Relaxed surfaces of NaDyTi2O6 (Pmn21)

Miller indices refer to the conventional cell with roughly a = 7.6 Å, b = 5.5 Å, c = 5.3 Å. A slab's termination, or an adsorbate's site, needn't be the most stable one. Unless it was free, the lattice is the bulk crystal's, which may come from another functional.

A (010) slab (4 Dy, 4 Na, 24 O and 8 Ti atoms), relaxed in r2SCAN+U:
40
Lattice="5.284 0 0 0 7.5695 0 0 0 25.701" pbc="T T F"
O 3.614 1.579 7.806
O 3.614 5.99 7.806
O 0.535 0 8.432
Na 2.666 3.785 8.423
Ti 5.079 1.821 8.721
O 5.158 3.785 8.685
Ti 5.079 5.749 8.721
Dy 2.604 0 9.063
O 1.634 2.168 9.901
O 1.634 5.401 9.901
O 4.291 1.626 10.353
O 4.291 5.944 10.353
Dy 0.136 3.785 11.05
O 2.326 0 11.323
Ti 2.6 1.911 11.516
Ti 2.6 5.658 11.516
O 3.246 3.785 11.611
Na 5.255 0 11.747
O 1.069 2.304 12.529
O 1.069 5.265 12.529
O 3.711 1.481 13.172
O 3.711 6.089 13.172
Na 2.613 3.785 13.954
O 0.604 0 14.09
Ti 5.242 1.874 14.185
Ti 5.242 5.696 14.185
O 4.968 3.785 14.378
Dy 2.778 0 14.651
O 1.649 2.159 15.348
O 1.649 5.41 15.348
O 4.276 1.616 15.8
O 4.276 5.953 15.8
Dy 5.246 3.785 16.638
O 2.516 0 17.016
Ti 2.437 1.964 16.98
Ti 2.437 5.606 16.98
Na 0.024 0 17.278
O 3.177 3.785 17.269
O 0.972 2.205 17.895
O 0.972 5.364 17.895

A (210) slab (8 Dy, 8 Na, 48 O and 16 Ti atoms), relaxed in r2SCAN+U:
80
Lattice="5.284 0 0 0 13.3263 0 0 0 28.0655" pbc="T T F"
O 2.649 1.197 7.533
O 3.247 7.691 7.674
Na 2.718 12.36 8.134
O 0.696 5.328 8.507
O 1.264 10.04 8.628
O 4.981 12.344 8.721
Ti 2.641 2.277 8.816
Dy 2.762 5.854 8.778
Ti 2.691 8.903 8.817
O 3.692 3.842 8.924
O 0.898 2.637 9.413
O 3.925 9.861 9.8
Ti 0.223 11.056 9.815
Ti 0.101 4.382 9.875
Dy 0.066 0.664 10.132
O 2.211 7.648 10.059
O 3.222 1.25 10.279
Na 0.002 7.868 10.34
O 1.625 12.195 10.516
O 4.182 5.854 10.669
O 1.555 5.147 11.018
O 4.223 12.198 11.309
O 0.705 9.825 11.614
Na 2.685 3.18 11.72
O 4.945 3.355 11.75
Ti 2.759 6.643 11.771
Ti 2.742 13.283 11.836
Dy 2.905 10.291 11.88
O 1.082 1.015 12.077
O 3.769 8.202 12.275
O 1.111 7.267 12.621
O 3.726 1.094 13.015
Dy 0.171 5.22 12.971
Ti 0.059 2.207 13.16
Ti 0.19 8.876 13.156
O 2.32 12.063 13.186
O 3.25 5.627 13.254
Na 0.076 12.363 13.379
O 1.522 3.357 13.679
O 4.252 10.344 13.853
O 1.61 9.646 14.213
O 4.164 3.306 14.387
Na 2.718 7.627 14.687
O 0.608 1.036 14.811
Ti 2.701 4.456 14.905
O 4.962 7.926 14.88
Ti 2.832 11.114 14.91
Dy 2.813 1.444 15.094
O 1.084 5.569 15.051
O 3.753 12.723 15.444
O 1.127 11.787 15.79
O 3.724 5.648 15.989
Ti 0.1 6.706 16.23
Dy 0.263 9.698 16.185
Ti 0.117 0.02 16.294
O 2.303 3.308 16.315
Na 0.043 3.484 16.345
O 3.347 10.165 16.451
O 1.581 7.791 16.756
O 4.197 1.516 17.048
O 1.54 0.809 17.397
O 4.267 7.795 17.549
Na 2.644 12.121 17.726
O 0.58 5.413 17.786
Dy 2.708 6 17.934
O 4.853 12.341 18.007
Ti 2.743 2.281 18.191
Ti 2.865 8.933 18.25
O 1.283 10.129 18.265
O 3.54 4.026 18.652
O 1.05 2.821 19.142
Ti 5.283 4.386 19.249
Ti 0.049 11.087 19.249
Dy 0.12 0.809 19.288
O 2.339 7.645 19.345
O 3.906 9.95 19.438
O 3.338 1.335 19.559
Na 0.076 7.63 19.932
O 0.605 12.298 20.392
O 0.007 5.466 20.532

A (110) slab (6 Dy, 6 Na, 36 O and 12 Ti atoms), relaxed in r2SCAN+U:
60
Lattice="5.284 0 0 0 9.3472 0 0 0 28.8898" pbc="T T F"
O 0.602 6.512 7.624
O 3.116 9.18 7.67
O 3.553 5.101 7.958
Dy 2.556 7.044 8.132
Ti 5.045 5.477 8.822
Ti 2.631 0.641 9.138
O 1.186 1.763 9.422
Na 2.671 3.808 9.763
O 4.194 6.685 9.99
O 2.135 8.444 9.951
O 4.996 3.946 10.071
O 1.596 5.856 10.121
Na 5.225 8.651 10.288
O 3.848 1.313 10.383
Ti 0.202 2.325 10.912
Ti 2.671 6.971 11.231
O 1.598 3.258 11.842
Dy 0.186 5.212 11.922
O 0.648 0.717 12.085
O 3.749 8.328 12.234
O 1.091 7.293 12.284
O 3.283 5.569 12.358
Dy 2.844 1.037 12.518
O 4.221 3.02 12.529
Ti 0.097 8.607 13.279
Ti 2.804 3.946 13.418
O 1.119 4.885 13.973
O 2.33 2.327 14.311
Na 2.712 6.989 14.328
O 4.235 0.439 14.417
O 1.593 9.061 14.473
Na 0.07 2.511 14.561
O 4.972 7.172 14.579
O 3.761 4.615 14.916
Ti 0.162 5.554 15.472
Ti 2.739 0.892 15.611
O 1.579 6.479 16.361
Dy 0.202 8.463 16.371
O 0.641 3.93 16.532
O 3.733 2.207 16.606
O 1.107 1.171 16.656
O 3.29 8.782 16.805
Dy 2.828 4.288 16.968
O 4.24 6.242 17.048
Ti 0.029 2.528 17.659
Ti 2.844 7.174 17.977
O 1.206 8.187 18.507
Na 2.583 0.848 18.602
O 4.238 3.644 18.769
O 2.354 5.554 18.819
O 4.777 1.056 18.939
O 1.552 2.815 18.899
Na 0.029 5.692 19.126
O 3.828 7.737 19.467
Ti 5.273 8.858 19.751
Ti 2.403 4.022 20.068
Dy 5.198 2.455 20.758
O 0.911 4.399 20.932
O 0.474 0.32 21.22
O 3.244 2.988 21.266

A (211) slab (8 Dy, 8 Na, 48 O and 16 Ti atoms), relaxed in r2SCAN+U with the first 32 atoms held:
80
Lattice="7.6154 0 0 -0.2827 10.7337 0 0 0 25.7317" pbc="T T F"
O 2.735 0.713 10.913
Na 2.41 8.833 11.394
Dy 5.999 8.873 11.354
Ti 4.548 0.678 11.475
O 2.629 5.644 11.467
Ti 0.599 6.068 11.498
O 6.401 6.63 11.466
Ti 0.851 0.625 11.573
Na 2.816 3.285 11.574
Ti 4.518 5.969 11.55
Dy 6.689 3.132 11.726
O 6.578 0.707 11.899
O 1.022 2.287 12.567
O 5.005 4.432 12.552
O 4.163 9.866 12.605
O 1.07 7.525 12.695
O 4.175 1.814 13.037
O 0.497 4.929 13.038
O 1.056 10.349 13.105
O 4.236 7.043 13.174
O 6.401 8.749 13.597
Dy 2.333 6.175 14.037
O 2.735 3.932 14.149
Na 6.359 6.135 14.078
O 6.578 2.946 14.15
Ti 0.851 3.272 14.234
Ti 4.548 3.37 14.181
Ti 0.599 8.714 14.158
Na 6.765 0.587 14.258
Ti 4.518 8.661 14.257
Dy 3.022 0.434 14.41
O 2.629 8.743 14.583
O 0.904 5.025 7.881
O 3.953 7.098 7.868
O 0.419 10.355 7.889
O 4.278 1.605 7.97
O 6.378 3.337 8.3
Na 6.409 0.74 8.537
Na 6.37 6.043 8.601
Dy 2.409 0.793 8.751
Ti 0.537 3.59 8.832
O 2.528 9.279 8.826
Ti 4.606 3.099 8.903
O 6.28 8.412 8.88
Ti 4.264 8.51 8.879
Ti 0.487 8.907 8.92
O 2.608 3.372 8.96
Dy 2.646 5.791 9.043
O 0.553 1.767 9.879
O 4.639 4.996 9.853
O 1.019 7.101 9.856
O 4.756 10.277 10.045
O 0.244 4.478 10.433
O 4.959 2.349 10.539
O 4.162 7.659 10.5
O 0.324 9.702 10.589
O 1.284 1.688 15.206
O 0.505 7.09 15.245
O 5.117 4.83 15.318
O 4.685 10.322 15.26
O 4.449 2.248 15.747
O 4.933 7.655 15.821
O 0.228 9.766 15.812
O 0.585 4.348 15.886
O 2.741 6.002 16.498
Dy 6.4 3.298 16.705
Ti 4.662 5.758 16.786
Ti 0.814 6.198 16.831
O 2.849 0.326 16.899
Ti 4.824 0.355 16.909
Ti 1.002 0.92 16.864
Na 2.721 3.445 16.91
O 6.569 1.072 16.957
Na 2.766 8.636 17.037
Dy 6.566 8.478 17.064
O 6.518 6.156 17.289
O 0.924 2.354 17.811
O 4.718 4.313 17.817
O 0.896 7.639 17.867
O 4.887 9.668 17.909

A (100) slab (4 Dy, 4 Na, 24 O and 8 Ti atoms), relaxed in r2SCAN+U with the first 15 atoms held:
40
Lattice="5.284 0 0 0 5.4839 0 0 0 28.9765" pbc="T T F"
O 1.506 2.534 11.54
Ti 0.072 1.294 11.828
Ti 2.714 4.19 11.861
O 4.148 2.95 12.149
O 3.669 0.303 12.234
O 0.544 1.231 13.737
Dy 2.746 1.751 13.737
O 2.252 3.982 13.737
Na 5.278 4.297 13.737
O 3.669 0.303 15.24
O 4.148 2.95 15.325
Ti 0.072 1.294 15.646
Ti 2.714 4.19 15.613
O 1.506 2.534 15.934
O 1.027 5.18 16.019
O 3.793 0.2 7.646
O 4.241 2.984 7.826
Ti 5.188 1.22 8.135
Ti 2.797 4.042 8.146
O 1.506 2.675 8.338
O 1.135 5.307 8.385
Na 2.566 1.175 9.825
Dy 0.168 3.768 9.83
O 4.862 1.482 9.936
O 3.206 4.239 9.948
O 1.04 5.196 11.423
Na 2.638 1.183 17.471
O 4.92 1.498 17.518
Dy 0.081 3.733 17.509
O 3.183 4.255 17.518
O 1.587 2.473 19.149
O 1.023 5.14 19.068
Ti 5.282 1.338 19.452
Ti 2.669 4.23 19.454
O 4.218 2.964 19.662
O 3.653 0.327 19.792
Dy 2.544 1.788 21.053
Na 0.073 4.352 21.195
O 0.483 1.252 21.289
O 2.388 3.924 21.307
